Relaxed surfaces of Hf10In3Sb3 (Fmm2)

Miller indices refer to the conventional cell with roughly a = 5.6 Å, b = 15.6 Å, c = 15.6 Å. A slab's termination, or an adsorbate's site, needn't be the most stable one. Unless it was free, the lattice is the bulk crystal's, which may come from another functional.

A (110) slab with In11Sb3 beyond the crystal's formula (Hf30In20Sb12), relaxed in r2SCAN+rVV10:
62
Lattice="8.2852 0 0 0 15.6435 0 0 0 24.7762" pbc="T T F"
In 2.476 0.927 7.449
Sb 3.657 7.888 7.628
In 3.836 14.121 7.699
In 4.991 10.517 8.129
In 2.163 11.658 8.09
In 6.546 13.027 8.127
In 2.161 3.98 8.216
In 4.917 5.218 8.237
Sb 6.35 2.502 8.653
Hf 7.789 10.562 9.12
Hf 7.748 5.011 9.17
Hf 0.743 14.176 9.289
Sb 0.391 7.817 9.425
Hf 0.651 1.652 9.537
Hf 5.85 7.855 9.556
Hf 6.108 15.471 9.578
Hf 2.854 9.379 10.099
Hf 2.798 6.365 10.171
Sb 3.036 0.053 10.43
Hf 4.025 2.768 10.461
Hf 4.036 12.896 10.493
In 1.373 11.803 10.958
In 1.395 3.987 11.127
In 5.364 5.294 11.25
Sb 5.415 10.424 11.251
Hf 6.954 12.951 11.385
Hf 6.941 2.799 11.644
Sb 7.892 0.025 11.923
Hf 7.977 6.293 12.039
Hf 8.029 9.442 11.958
Hf 5.094 0.049 12.403
Hf 4.835 7.871 12.373
Hf 1.951 14.114 12.738
Hf 1.899 1.62 12.818
Sb 2.036 7.847 12.854
Hf 2.987 10.621 13.132
Hf 2.974 5.129 13.391
Sb 4.513 2.602 13.525
In 4.564 13.115 13.526
In 0.248 11.809 13.649
In 0.27 3.982 13.818
Hf 5.893 5.074 14.283
Sb 6.892 7.875 14.346
Hf 5.903 10.59 14.316
Hf 7.13 14.187 14.606
Hf 7.074 1.557 14.678
Hf 4.078 0.033 15.22
Hf 3.821 7.649 15.198
Hf 0.992 9.474 15.239
Sb 1.253 15.639 15.351
Hf 0.9 6.354 15.487
Hf 2.181 12.833 15.606
Hf 2.139 2.74 15.656
Sb 3.578 10.324 16.124
In 5.011 13.04 16.539
In 4.937 2.695 16.647
In 3.383 5.206 16.649
In 7.767 11.802 16.561
In 7.765 3.837 16.686
Sb 6.272 0.067 17.149
In 6.092 6.299 17.077
In 7.452 8.749 17.327

A (110) slab with In7Sb beyond the crystal's formula (Hf40In19Sb13), relaxed in r2SCAN+rVV10:
72
Lattice="8.2852 0 0 0 15.6435 0 0 0 26.6003" pbc="T T F"
In 2.186 3.944 7.826
In 4.827 5.338 7.811
In 4.896 10.42 7.776
In 2.189 11.705 7.83
In 6.285 13.01 7.983
Sb 6.304 2.556 8.147
Hf 7.763 5.017 8.686
Hf 7.796 10.576 8.693
Sb 0.464 7.811 8.915
Hf 0.662 1.637 8.992
Hf 0.646 14.035 9.025
Hf 5.847 7.833 9.168
Hf 6.183 15.566 9.258
Sb 3.009 0 9.769
Hf 2.812 6.306 9.804
Hf 2.857 9.35 9.754
Hf 4.001 2.706 10.011
Hf 4.004 12.933 10.058
In 1.353 3.913 10.644
In 1.358 11.716 10.645
In 5.418 5.216 10.791
Sb 5.422 10.427 10.826
Hf 6.91 12.936 11.147
Hf 6.893 2.718 11.182
Sb 7.871 0.006 11.616
Hf 8.027 6.267 11.579
Hf 8.024 9.368 11.57
Hf 4.994 0.044 11.949
Hf 4.936 7.819 11.923
Hf 1.943 1.553 12.338
Hf 1.911 14.097 12.34
Sb 2.063 7.824 12.512
Hf 3.023 5.087 12.783
Hf 3.03 10.568 12.774
Sb 4.49 2.603 13.3
In 0.347 3.894 13.3
In 0.347 11.732 13.3
In 4.49 13.081 13.3
Hf 5.956 5.087 13.817
Hf 5.95 10.568 13.826
Sb 6.916 7.824 14.089
Hf 7.037 1.553 14.262
Hf 7.069 14.097 14.26
Hf 3.986 0.044 14.652
Hf 4.044 7.819 14.677
Sb 1.108 0.006 14.984
Hf 0.953 6.267 15.022
Hf 0.955 9.368 15.03
Hf 2.087 2.718 15.418
Hf 2.07 12.936 15.453
In 3.562 5.216 15.81
Sb 3.558 10.427 15.775
In 7.627 3.913 15.957
In 7.621 11.716 15.955
Hf 4.975 12.933 16.543
Hf 4.979 2.706 16.589
Sb 5.971 0 16.831
Hf 6.167 6.306 16.797
Hf 6.122 9.35 16.847
Hf 2.796 15.566 17.343
Hf 3.133 7.833 17.432
Hf 0.032 1.637 17.609
Hf 0.048 14.035 17.575
Sb 0.23 7.811 17.685
Hf 1.216 5.017 17.915
Hf 1.184 10.576 17.907
Sb 2.675 2.556 18.453
In 2.694 13.01 18.617
In 6.793 3.944 18.774
In 4.152 5.338 18.79
In 4.083 10.42 18.825
In 6.791 11.705 18.77

A (110) slab with In13Sb3 beyond the crystal's formula (Hf30In22Sb12), relaxed in r2SCAN+rVV10:
64
Lattice="8.2852 0 0 0 15.6435 0 0 0 25.5348" pbc="T T F"
In 1.437 0.088 7.42
In 4.516 1.077 7.748
Sb 5.539 7.9 8
In 5.637 14.139 8.083
In 4.053 4.016 8.549
In 6.885 10.497 8.513
In 4.052 11.627 8.487
In 6.81 5.239 8.573
In 0.101 13.028 8.59
Sb 8.231 2.518 8.976
Hf 1.395 10.579 9.541
Hf 1.345 5.027 9.556
Hf 2.658 14.11 9.737
Sb 2.278 7.822 9.796
Hf 2.582 1.626 9.912
Hf 7.737 7.84 9.928
Hf 7.974 15.523 10.021
Hf 4.69 6.361 10.536
Hf 4.74 9.364 10.496
Sb 4.927 0.023 10.813
Hf 5.918 2.73 10.825
Hf 5.946 12.907 10.864
In 3.297 11.763 11.388
In 3.295 3.974 11.475
In 7.248 5.258 11.618
Sb 7.296 10.421 11.655
Hf 0.58 12.921 11.786
Hf 0.552 2.766 11.951
Sb 1.509 0.008 12.327
Hf 1.582 6.271 12.395
Hf 1.629 9.435 12.363
Hf 6.742 7.843 12.73
Hf 6.982 0.021 12.805
Hf 3.857 14.092 13.139
Hf 3.81 1.613 13.171
Sb 3.93 7.83 13.208
Hf 4.886 10.588 13.583
Hf 4.858 5.1 13.749
Sb 6.428 2.599 13.88
In 6.476 13.079 13.917
In 2.141 3.941 14.147
In 2.144 11.796 14.06
Hf 7.778 5.085 14.671
Sb 0.512 7.845 14.722
Hf 7.805 10.552 14.71
Hf 0.699 1.542 15.038
Hf 0.748 14.183 14.998
Hf 5.75 7.702 15.514
Hf 5.986 0.018 15.607
Hf 2.856 9.448 15.622
Sb 3.161 0.001 15.739
Hf 2.781 6.288 15.798
Hf 4.044 2.757 15.994
Hf 4.094 12.849 15.978
Sb 5.493 10.339 16.559
In 5.337 5.206 16.944
In 6.838 2.676 17.022
In 1.387 3.805 17.048
In 1.386 11.837 16.986
In 6.914 13.06 16.962
Sb 8.185 0.079 17.535
In 8.087 6.317 17.451
In 0.923 8.899 17.787
In 4.002 7.91 18.115

A (110) slab with Hf2In9Sb3 beyond the crystal's formula (Hf32In18Sb12), relaxed in r2SCAN+rVV10:
62
Lattice="8.2852 0 0 0 15.6435 0 0 0 24.7762" pbc="T T F"
In 2.603 0.715 7.518
In 3.937 13.839 7.611
Sb 3.744 8.094 7.686
In 2.041 11.672 8.13
In 6.655 13.026 8.069
In 2.227 3.963 8.194
In 4.971 5.274 8.19
Hf 4.846 10.683 8.205
Sb 6.379 2.511 8.622
Hf 7.798 5.013 9.132
Hf 7.719 10.556 9.148
Hf 0.759 14.215 9.345
Sb 0.441 7.82 9.384
Hf 0.706 1.677 9.48
Hf 6.096 15.487 9.544
Hf 5.917 7.91 9.601
Hf 2.865 6.389 10.104
Hf 2.802 9.432 10.18
Sb 3.064 0.046 10.453
Hf 4.066 2.749 10.459
Hf 3.943 12.843 10.522
In 1.265 11.821 11.007
In 1.454 4.012 11.087
In 5.405 5.295 11.217
Sb 5.392 10.394 11.189
Hf 6.863 12.965 11.447
Hf 6.983 2.821 11.613
Sb 7.903 0.038 11.883
Hf 8.01 6.293 12.013
Hf 8.01 9.43 11.999
Hf 5.123 0.022 12.394
Hf 4.805 7.843 12.382
Hf 1.919 1.608 12.777
Hf 1.919 14.114 12.763
Sb 2.025 7.86 12.893
Hf 2.945 10.643 13.163
Hf 3.065 5.143 13.329
Sb 4.537 2.573 13.587
In 4.523 13.117 13.559
In 0.189 11.834 13.689
In 0.378 3.999 13.769
Hf 5.985 5.021 14.254
Sb 6.864 7.867 14.323
Hf 5.862 10.571 14.318
Hf 7.126 1.611 14.596
Hf 7.063 14.211 14.672
Hf 4.011 0.088 15.176
Hf 3.832 7.665 15.232
Hf 0.937 9.499 15.296
Hf 0.884 6.393 15.431
Sb 1.202 15.641 15.392
Hf 2.209 2.734 15.628
Hf 2.13 12.835 15.645
Sb 3.55 10.333 16.154
Hf 5.082 2.861 16.571
In 7.888 3.85 16.646
In 7.701 11.784 16.582
In 4.957 13.096 16.586
In 3.273 5.204 16.707
Sb 6.184 0.273 17.09
In 5.991 6.017 17.165
In 7.325 8.536 17.258

A (110) slab with Hf2In9Sb3 beyond the crystal's formula (Hf32In18Sb12), relaxed in r2SCAN+rVV10:
62
Lattice="8.2852 0 0 0 15.6435 0 0 0 24.7762" pbc="T T F"
In 2.395 0.948 7.436
Sb 3.796 7.627 7.704
In 3.844 14.175 7.7
In 5.022 10.496 8.118
In 2.215 11.685 8.054
Hf 4.846 5.048 8.216
In 6.521 13.039 8.157
In 2.101 3.957 8.276
Sb 6.315 2.598 8.588
Hf 7.849 10.553 9.047
Hf 7.749 5.058 9.259
Hf 0.743 14.183 9.277
Sb 0.474 7.809 9.36
Hf 0.592 1.667 9.576
Hf 5.956 7.86 9.631
Hf 6.12 15.526 9.557
Hf 2.92 9.36 10.027
Hf 2.813 6.3 10.216
Sb 3.024 0.092 10.392
Hf 3.973 2.83 10.472
Hf 4.046 12.941 10.52
In 1.404 11.781 10.905
In 1.354 3.967 11.195
In 5.383 5.33 11.201
Sb 5.429 10.449 11.257
Hf 6.973 12.974 11.344
Hf 6.903 2.824 11.669
Hf 8.044 9.424 11.904
Sb 7.861 0.049 11.952
Hf 7.995 6.305 12.099
Hf 5.061 0.073 12.371
Hf 4.868 7.894 12.405
Hf 1.933 14.127 12.677
Sb 2.067 7.871 12.824
Hf 1.884 1.602 12.872
Hf 3.025 10.645 13.108
Hf 2.956 5.152 13.432
Sb 4.499 2.628 13.519
In 0.289 11.789 13.581
In 4.545 13.152 13.575
In 0.239 3.959 13.871
Hf 5.883 5.119 14.256
Hf 5.955 10.652 14.304
Sb 6.905 7.914 14.384
Hf 7.115 14.122 14.56
Hf 7.008 1.538 14.749
Hf 3.972 0.039 15.145
Hf 3.809 7.704 15.219
Hf 1.051 9.489 15.2
Sb 1.169 15.631 15.417
Hf 0.9 6.361 15.499
Hf 2.179 12.879 15.517
Hf 2.079 2.731 15.729
Sb 3.613 10.42 16.188
In 7.828 11.779 16.5
In 3.407 5.217 16.619
Hf 5.083 12.869 16.56
In 4.906 2.674 16.659
In 7.713 3.863 16.722
In 6.084 6.353 17.076
Sb 6.132 15.449 17.072
In 7.534 8.77 17.34

A (110) slab with Hf10Sb10 beyond the crystal's formula (Hf40In9Sb19), relaxed in r2SCAN+rVV10:
68
Lattice="8.2852 0 0 0 15.6435 0 0 0 25.5536" pbc="T T F"
Sb 4.074 3.971 7.409
Sb 4.086 11.654 7.416
Sb 8.23 2.591 7.634
Sb 8.229 13.03 7.62
Hf 1.395 4.989 8.218
Hf 1.403 10.651 8.229
Sb 2.38 7.825 8.378
Hf 2.555 1.6 8.516
Hf 2.555 14.023 8.513
Hf 8.08 15.627 8.715
Hf 7.848 7.824 8.857
Sb 4.937 15.63 9.224
Hf 4.729 6.259 9.257
Hf 4.75 9.388 9.277
Hf 5.88 2.726 9.462
Hf 5.889 12.89 9.497
In 3.234 3.893 10.178
In 7.306 5.217 10.178
Sb 7.308 10.416 10.223
In 3.246 11.749 10.189
Hf 0.494 2.732 10.684
Hf 0.506 12.911 10.685
Hf 1.64 6.269 11.024
Hf 1.64 9.399 11.029
Sb 1.474 0.007 11.072
Hf 6.887 0.038 11.428
Hf 6.83 7.831 11.427
Hf 3.84 1.551 11.818
Hf 3.812 14.115 11.818
Sb 3.942 7.828 11.969
Hf 4.923 5.098 12.251
Hf 4.923 10.557 12.277
Sb 6.387 2.601 12.777
In 2.245 3.907 12.777
In 2.245 11.743 12.777
In 6.387 13.078 12.777
Hf 7.852 5.098 13.302
Hf 7.852 10.557 13.277
Sb 0.548 7.828 13.584
Hf 0.65 1.551 13.735
Hf 0.677 14.115 13.736
Hf 5.888 0.038 14.125
Hf 5.945 7.831 14.127
Sb 3.016 0.007 14.481
Hf 2.849 6.269 14.53
Hf 2.849 9.399 14.524
Hf 3.996 2.732 14.87
Hf 3.983 12.911 14.868
Sb 5.467 10.416 15.33
In 1.256 3.893 15.376
In 5.469 5.217 15.376
In 1.244 11.749 15.365
Hf 6.894 2.726 16.092
Hf 6.886 12.89 16.056
Hf 8.046 6.259 16.297
Hf 8.025 9.388 16.277
Sb 7.838 15.63 16.329
Hf 4.927 7.824 16.697
Hf 4.695 15.627 16.839
Hf 1.935 1.6 17.037
Hf 1.934 14.023 17.041
Sb 2.11 7.825 17.175
Hf 3.095 4.989 17.336
Hf 3.087 10.651 17.324
Sb 4.545 2.591 17.919
Sb 4.546 13.03 17.933
Sb 0.416 3.971 18.144
Sb 0.404 11.654 18.137

A (110) slab with In15Sb3 beyond the crystal's formula (Hf30In24Sb12), relaxed in r2SCAN+rVV10:
66
Lattice="8.2852 0 0 0 15.6435 0 0 0 25.5724" pbc="T T F"
In 1.487 14.957 7.139
In 2.35 7.938 7.301
In 5.407 8.863 7.778
Sb 6.507 0.061 7.99
In 6.61 6.321 8.1
In 7.824 2.72 8.54
In 4.976 3.834 8.494
In 4.919 11.854 8.527
In 1.069 5.226 8.608
In 7.665 12.994 8.618
Sb 0.886 10.356 9.023
Hf 2.259 12.893 9.522
Hf 2.335 2.773 9.561
Hf 3.59 6.33 9.768
Sb 3.258 0.037 9.908
Hf 3.513 9.469 9.925
Hf 0.42 0.056 9.989
Hf 0.633 7.715 10.021
Hf 5.73 1.558 10.497
Hf 5.638 14.19 10.575
Sb 5.875 7.871 10.828
Hf 6.837 10.593 10.841
Hf 6.885 5.104 10.893
In 4.245 3.956 11.396
In 4.208 11.826 11.472
In 8.211 13.113 11.64
Sb 8.262 2.629 11.687
Hf 1.533 5.122 11.83
Hf 1.483 10.609 11.999
Sb 2.451 7.853 12.321
Hf 2.59 1.649 12.411
Hf 2.543 14.113 12.423
Hf 7.692 0.052 12.751
Hf 7.93 7.874 12.821
Hf 4.793 6.291 13.149
Hf 4.746 9.471 13.162
Sb 4.885 0.031 13.251
Hf 5.853 2.788 13.574
Hf 5.804 12.944 13.743
In 7.411 5.291 13.933
Sb 7.359 10.451 13.885
In 3.128 4.004 14.1
In 3.091 11.778 14.176
Sb 1.461 0.049 14.744
Hf 0.499 2.771 14.731
Hf 0.452 12.926 14.68
Hf 1.698 6.368 14.997
Hf 1.606 9.379 15.075
Hf 3.824 1.647 15.648
Hf 6.916 7.878 15.583
Hf 6.703 15.537 15.551
Sb 4.078 7.859 15.664
Hf 3.747 14.152 15.804
Hf 5.001 10.594 16.011
Hf 5.077 5.071 16.051
Sb 6.451 2.534 16.549
In 2.418 4.033 17.045
In 7.956 5.173 16.955
In 7.798 10.541 17.032
In 6.267 13.048 16.965
In 2.36 11.656 17.078
In 0.726 14.143 17.473
Sb 0.829 7.883 17.582
In 1.929 1.041 17.794
In 4.986 0.116 18.272
In 5.849 7.135 18.433

A (110) slab with In3Sb5 beyond the crystal's formula (Hf40In15Sb17), relaxed in r2SCAN+rVV10:
72
Lattice="8.2852 0 0 0 15.6435 0 0 0 26.6003" pbc="T T F"
Sb 4.785 10.326 7.646
In 2.093 3.951 7.734
In 2.071 11.705 7.74
Sb 4.694 5.505 7.763
In 6.231 13.002 7.949
Sb 6.377 2.422 8.179
Hf 7.608 4.99 8.671
Hf 7.685 10.571 8.702
Sb 0.389 7.809 8.903
Hf 0.71 1.6 9.013
Hf 0.618 14.019 8.986
Hf 5.745 7.903 9.167
Hf 6.158 15.481 9.288
Hf 2.789 6.358 9.794
Hf 2.848 9.375 9.762
Sb 3.029 15.608 9.787
Hf 4.02 2.724 9.918
Hf 3.991 12.847 9.948
In 1.345 3.934 10.595
In 1.316 11.726 10.615
In 5.403 5.215 10.807
Sb 5.424 10.438 10.926
Hf 6.882 2.728 11.216
Hf 6.889 12.953 11.173
Sb 7.881 0.019 11.619
Hf 8.012 6.262 11.573
Hf 8.018 9.373 11.561
Hf 4.922 7.81 11.917
Hf 5.01 0.073 11.97
Hf 1.961 1.567 12.319
Hf 1.909 14.098 12.336
Sb 2.054 7.835 12.524
Hf 3.025 5.1 12.726
Hf 3.015 10.595 12.726
Sb 4.49 2.632 13.3
In 0.347 3.905 13.3
In 0.347 11.737 13.3
In 4.49 13.101 13.3
Hf 5.954 5.1 13.874
Hf 5.965 10.595 13.874
Sb 6.926 7.835 14.076
Hf 7.019 1.567 14.281
Hf 7.071 14.098 14.264
Hf 3.97 0.073 14.63
Hf 4.057 7.81 14.683
Sb 1.098 0.019 14.981
Hf 0.968 6.262 15.027
Hf 0.961 9.373 15.04
Hf 2.097 2.728 15.385
Hf 2.091 12.953 15.427
Sb 3.555 10.438 15.674
In 3.576 5.215 15.794
In 7.634 3.934 16.005
In 7.664 11.726 15.985
Hf 4.959 2.724 16.682
Hf 4.988 12.847 16.653
Hf 6.19 6.358 16.806
Hf 6.131 9.375 16.839
Sb 5.95 15.608 16.813
Hf 2.821 15.481 17.312
Hf 3.235 7.903 17.433
Hf 8.27 1.6 17.587
Hf 0.077 14.019 17.614
Sb 0.305 7.809 17.697
Hf 1.371 4.99 17.93
Hf 1.294 10.571 17.898
Sb 2.603 2.422 18.421
In 2.748 13.002 18.651
Sb 4.286 5.505 18.837
In 6.886 3.951 18.866
In 6.908 11.705 18.861
Sb 4.195 10.326 18.955

A (110) slab with Hf4In7Sb3 beyond the crystal's formula (Hf34In16Sb12), relaxed in r2SCAN+rVV10:
62
Lattice="8.2852 0 0 0 15.6435 0 0 0 24.7762" pbc="T T F"
In 2.408 0.741 7.426
In 3.887 13.95 7.632
Sb 3.948 7.852 7.686
In 2.06 11.678 8.099
In 6.558 13.011 8.133
Hf 4.859 5.151 8.236
Hf 4.833 10.587 8.184
In 2.145 3.969 8.266
Sb 6.316 2.634 8.561
Hf 7.736 10.543 9.094
Hf 7.771 5.069 9.231
Hf 0.721 14.206 9.33
Sb 0.509 7.822 9.361
Hf 0.625 1.69 9.504
Hf 6.119 15.553 9.515
Hf 6.002 7.878 9.693
Hf 2.876 9.416 10.14
Hf 2.875 6.346 10.185
Sb 3.045 0.075 10.362
Hf 4.004 2.811 10.451
Hf 3.958 12.86 10.488
In 1.293 11.793 10.953
In 1.397 3.999 11.148
In 5.407 5.323 11.218
Sb 5.418 10.42 11.185
Hf 6.881 12.992 11.414
Hf 6.934 2.838 11.647
Sb 7.871 0.06 11.895
Hf 8.03 9.421 11.976
Hf 8.02 6.309 12.097
Hf 5.076 0.059 12.333
Hf 4.853 7.881 12.443
Hf 1.908 14.131 12.679
Hf 1.898 1.599 12.8
Sb 2.057 7.881 12.881
Hf 2.994 10.66 13.129
Hf 3.048 5.17 13.362
Sb 4.51 2.598 13.592
In 0.246 11.821 13.628
In 4.521 13.145 13.558
In 0.35 3.972 13.823
Hf 5.97 5.038 14.288
Hf 5.924 10.632 14.326
Sb 6.883 7.897 14.414
Hf 7.052 1.594 14.636
Hf 7.053 14.168 14.591
Hf 3.927 0.056 15.083
Hf 3.809 7.732 15.261
Hf 1.018 9.512 15.272
Sb 1.134 0.001 15.415
Hf 0.923 6.385 15.446
Hf 2.158 12.891 15.545
Hf 2.193 2.722 15.682
Sb 3.612 10.455 16.216
In 7.783 11.791 16.51
Hf 5.07 12.973 16.54
Hf 5.096 2.765 16.592
In 3.37 5.189 16.643
In 7.868 3.856 16.677
Sb 5.98 0.031 17.09
In 6.041 6.128 17.144
In 7.52 8.562 17.35

A (110) slab with Hf4In7Sb3 beyond the crystal's formula (Hf34In16Sb12), relaxed in r2SCAN+rVV10:
62
Lattice="8.2852 0 0 0 15.6435 0 0 0 24.7762" pbc="T T F"
Sb 3.751 7.576 7.706
In 3.629 14.309 7.664
Hf 3.59 1.569 7.882
In 5.029 10.443 8.121
In 2.242 11.662 8.1
In 2.079 4.046 8.191
Hf 4.816 5 8.283
In 6.449 13.027 8.277
Sb 6.332 2.529 8.375
Hf 7.869 10.543 9.058
Hf 7.717 5.006 9.246
Hf 0.808 14.124 9.276
Hf 0.711 1.643 9.403
Sb 0.444 7.777 9.379
Hf 6.068 15.555 9.537
Hf 5.922 7.822 9.624
Hf 2.894 9.328 10.032
Hf 2.787 6.302 10.261
Sb 3.042 0.072 10.401
Hf 3.966 2.808 10.528
Hf 4.064 12.948 10.497
In 1.434 11.73 10.959
In 1.328 3.93 11.152
In 5.385 5.304 11.22
Sb 5.407 10.427 11.233
Hf 6.993 12.92 11.385
Hf 6.919 2.744 11.556
Sb 7.92 0.009 11.855
Hf 8.016 9.402 11.921
Hf 7.988 6.275 12.086
Hf 5.111 0.057 12.39
Hf 4.817 7.878 12.386
Hf 1.94 14.097 12.691
Hf 1.912 1.58 12.855
Sb 2.008 7.831 12.921
Hf 3.009 10.565 13.221
Hf 2.935 5.098 13.391
Sb 4.521 2.605 13.543
In 0.315 11.752 13.624
In 4.543 13.125 13.556
In 0.209 3.908 13.817
Hf 5.962 10.63 14.249
Hf 5.865 5.126 14.279
Sb 6.886 7.894 14.375
Hf 7.141 14.124 14.515
Hf 7.034 1.506 14.745
Hf 4.007 0.001 15.152
Hf 3.86 7.733 15.24
Hf 0.932 9.465 15.373
Sb 1.199 15.599 15.397
Hf 0.835 6.302 15.5
Hf 2.211 12.827 15.53
Hf 2.06 2.721 15.718
Sb 3.596 10.351 16.401
In 3.479 5.205 16.499
Hf 5.112 12.822 16.494
In 7.85 11.868 16.585
In 4.899 2.622 16.656
In 7.686 3.84 16.676
Hf 6.338 9.391 16.894
In 6.299 6.487 17.112
Sb 6.177 15.398 17.07

A (110) slab with Hf14Sb10 beyond the crystal's formula (Hf44In9Sb19), relaxed in r2SCAN+rVV10:
72
Lattice="8.2852 0 0 0 15.6435 0 0 0 26.6003" pbc="T T F"
Sb 2.154 3.992 7.771
Hf 4.838 5.004 7.825
Hf 4.837 10.641 7.827
Sb 2.142 11.64 7.765
Sb 6.363 2.58 8.099
Sb 6.363 13.051 8.113
Hf 7.796 5.07 8.714
Hf 7.799 10.553 8.695
Sb 0.433 7.82 9.028
Hf 0.681 1.599 9.066
Hf 5.72 7.836 9.078
Hf 0.68 14.031 9.077
Hf 6.203 15.636 9.28
Sb 3.085 15.633 9.681
Hf 2.875 6.285 9.788
Hf 2.878 9.379 9.792
Hf 3.954 2.771 9.986
Hf 3.939 12.842 10.011
In 1.33 3.923 10.688
In 5.448 5.241 10.747
Sb 5.446 10.398 10.741
In 1.308 11.709 10.686
Hf 6.891 2.716 11.156
Hf 6.878 12.939 11.191
Hf 8.049 6.246 11.639
Hf 8.032 9.396 11.626
Sb 7.867 0.007 11.655
Hf 4.932 7.833 11.922
Hf 5.004 0.037 11.97
Hf 1.984 1.537 12.286
Hf 1.96 14.114 12.272
Sb 2.07 7.829 12.514
Hf 3.029 5.094 12.771
Hf 3.028 10.567 12.769
Sb 4.49 2.614 13.3
In 0.347 3.832 13.3
In 0.347 11.795 13.3
In 4.49 13.068 13.3
Hf 5.951 5.094 13.829
Hf 5.951 10.567 13.832
Sb 6.909 7.829 14.086
Hf 6.996 1.537 14.314
Hf 7.019 14.114 14.329
Hf 3.975 0.037 14.63
Hf 4.047 7.833 14.678
Sb 1.113 0.007 14.945
Hf 0.931 6.246 14.962
Hf 0.948 9.396 14.974
Hf 2.088 2.716 15.444
Hf 2.102 12.939 15.409
In 7.65 3.923 15.913
In 3.532 5.241 15.853
Sb 3.533 10.398 15.859
In 7.671 11.709 15.914
Hf 5.026 2.771 16.614
Hf 5.041 12.842 16.589
Hf 6.105 6.285 16.812
Hf 6.102 9.379 16.808
Sb 5.894 15.633 16.919
Hf 2.776 15.636 17.321
Hf 0.013 1.599 17.534
Hf 3.26 7.836 17.522
Hf 0.015 14.031 17.523
Sb 0.261 7.82 17.572
Hf 1.184 5.07 17.886
Hf 1.18 10.553 17.906
Sb 2.616 2.58 18.501
Sb 2.616 13.051 18.487
Sb 6.825 3.992 18.829
Hf 4.142 5.004 18.775
Hf 4.142 10.641 18.774
Sb 6.838 11.64 18.835
